Relaxed structures: Fm-3m Ag(100) on Fm-3m MgSe(100)

9 cells of Ag(100) on 5 of MgSe(100), with [01-1] along [01-3]; the film is strained by −0.5% and −0.5% in the plane and +0.6% along its normal. The learned potential PET-MAD placed the film on the substrate, for up to three pairs of terminations. DFT then relaxed up to 6 Å on each side of the interface, with the rest of the substrate held and the rest of the film rigid, and the same atoms of each slab alone.

The interface (Ag54Mg35Se35), relaxed in r2SCAN+rVV10:
124
Lattice="3.8544 7.7089 0 -7.7089 3.8544 0 0 0 43.2" pbc="T T F"
Se -1.921 1.92 6.964
Se -5.775 5.774 6.964
Se -1.921 5.774 6.964
Se 1.933 5.774 6.964
Se -1.921 9.629 6.964
Mg -3.849 3.851 7.177
Mg 0.005 3.851 7.177
Mg -3.849 7.705 7.177
Mg 0.005 7.705 7.177
Mg -3.849 11.56 7.177
Mg -1.926 1.928 9.701
Mg -5.781 5.783 9.701
Mg -1.926 5.783 9.701
Mg 1.928 5.783 9.701
Mg -1.926 9.637 9.701
Se -3.856 3.852 9.807
Se -0.002 3.852 9.807
Se -3.856 7.706 9.807
Se -0.002 7.706 9.807
Se 3.853 7.706 9.807
Mg 0 0 12.495
Se -1.927 1.927 12.495
Mg -3.854 3.854 12.495
Mg 0 3.854 12.495
Se -5.782 5.782 12.495
Se -1.927 5.782 12.495
Se 1.927 5.782 12.495
Mg -3.854 7.709 12.495
Mg 0 7.709 12.495
Se -1.927 9.636 12.495
Se 0 0 15.22
Mg -1.927 1.927 15.22
Se -3.854 3.854 15.22
Se 0 3.854 15.22
Mg -5.782 5.782 15.22
Mg -1.927 5.782 15.22
Mg 1.927 5.782 15.22
Se -3.854 7.709 15.22
Se 0 7.709 15.22
Mg -1.927 9.636 15.22
Mg 0 0 17.946
Se -1.927 1.927 17.946
Mg -3.854 3.854 17.946
Mg 0 3.854 17.946
Se -5.782 5.782 17.946
Se -1.927 5.782 17.946
Se 1.927 5.782 17.946
Mg -3.854 7.709 17.946
Mg 0 7.709 17.946
Se -1.927 9.636 17.946
Se 0 7.708 20.643
Se -0.002 0.006 20.667
Mg -1.929 1.936 20.672
Se -3.861 3.852 20.668
Se 0.007 3.857 20.668
Mg -5.781 5.782 20.704
Mg -1.925 5.773 20.674
Mg 1.937 5.784 20.674
Se -3.852 7.702 20.669
Mg -1.935 9.634 20.673
Mg -0.002 7.71 23.311
Se -1.927 1.912 23.39
Mg -0.028 3.842 23.382
Mg -3.826 3.865 23.382
Se -5.783 5.781 23.438
Se -1.929 5.795 23.395
Se 1.912 5.781 23.392
Mg -3.868 7.737 23.384
Se -1.914 9.637 23.392
Mg -3.844 11.535 23.38
Ag 0.01 1.299 26.102
Ag -2.599 2.566 26.059
Ag -5.154 3.833 26.102
Ag 1.335 3.842 26.098
Ag -1.219 5.111 26.059
Ag -3.829 6.375 26.098
Ag 2.599 6.452 26.059
Ag -2.562 8.931 26.059
Ag 0.019 7.693 26.214
Ag -0.624 3.216 28.092
Ag -3.195 4.461 28.092
Ag -5.763 5.765 28.143
Ag 0.679 5.752 28.132
Ag -1.92 7.033 28.133
Ag -4.458 8.333 28.091
Ag 1.957 8.352 28.133
Ag -0.642 9.631 28.133
Ag -3.215 10.905 28.093
Ag 0.015 1.275 30.18
Ag -2.55 2.56 30.169
Ag -5.128 3.835 30.181
Ag 1.31 3.84 30.18
Ag -1.268 5.116 30.17
Ag -3.833 6.401 30.18
Ag 2.594 6.405 30.169
Ag 0.018 7.692 30.187
Ag -2.558 8.979 30.169
Ag -0.624 3.195 32.25
Ag -3.194 4.48 32.25
Ag -5.763 5.765 32.25
Ag 0.661 5.765 32.25
Ag -1.909 7.05 32.25
Ag -4.479 8.335 32.25
Ag 1.946 8.335 32.25
Ag -0.624 9.62 32.25
Ag -3.194 10.904 32.25
Ag 0.016 1.267 34.31
Ag -2.554 2.552 34.31
Ag -5.123 3.837 34.31
Ag 1.301 3.837 34.31
Ag -1.269 5.122 34.31
Ag -3.839 6.406 34.31
Ag 2.586 6.406 34.31
Ag 0.016 7.691 34.31
Ag -2.554 8.976 34.31
Ag -0.627 3.196 36.332
Ag -3.196 4.481 36.332
Ag -5.766 5.766 36.332
Ag 0.658 5.766 36.332
Ag -1.912 7.051 36.332
Ag -4.481 8.335 36.332
Ag 1.943 8.335 36.332
Ag -0.627 9.62 36.332
Ag -3.196 10.905 36.332

The strained slab of Fm-3m Ag(100) alone (Ag54), relaxed in r2SCAN+rVV10:
54
Lattice="3.8544 7.7089 0 -7.7089 3.8544 0 0 0 24" pbc="T T F"
Ag 0.02 1.266 6.907
Ag -2.549 2.551 6.907
Ag -5.119 3.836 6.907
Ag 1.305 3.836 6.907
Ag -1.264 5.121 6.907
Ag -3.834 6.406 6.907
Ag 2.59 6.406 6.907
Ag 0.02 7.691 6.907
Ag -2.549 8.975 6.907
Ag -0.622 3.194 8.905
Ag -3.191 4.478 8.905
Ag -5.761 5.763 8.905
Ag 0.663 5.763 8.905
Ag -1.906 7.048 8.905
Ag -4.476 8.333 8.905
Ag 1.948 8.333 8.905
Ag -0.622 9.618 8.905
Ag -3.191 10.902 8.905
Ag 0.021 1.266 10.951
Ag -2.548 2.551 10.951
Ag -5.118 3.836 10.951
Ag 1.306 3.836 10.951
Ag -1.264 5.12 10.951
Ag -3.833 6.405 10.951
Ag 2.591 6.405 10.951
Ag 0.021 7.69 10.951
Ag -2.548 8.975 10.951
Ag -0.62 3.193 13.026
Ag -3.19 4.478 13.026
Ag -5.76 5.763 13.026
Ag 0.664 5.763 13.026
Ag -1.905 7.048 13.026
Ag -4.475 8.332 13.026
Ag 1.949 8.333 13.026
Ag -0.62 9.617 13.026
Ag -3.19 10.902 13.026
Ag 0.02 1.265 15.086
Ag -2.55 2.55 15.086
Ag -5.12 3.834 15.086
Ag 1.304 3.835 15.086
Ag -1.265 5.119 15.086
Ag -3.835 6.404 15.086
Ag 2.589 6.404 15.086
Ag 0.02 7.689 15.086
Ag -2.55 8.974 15.086
Ag -0.623 3.194 17.108
Ag -3.193 4.479 17.108
Ag -5.763 5.763 17.108
Ag 0.662 5.763 17.108
Ag -1.908 7.048 17.108
Ag -4.478 8.333 17.108
Ag 1.946 8.333 17.108
Ag -0.623 9.618 17.108
Ag -3.193 10.903 17.108
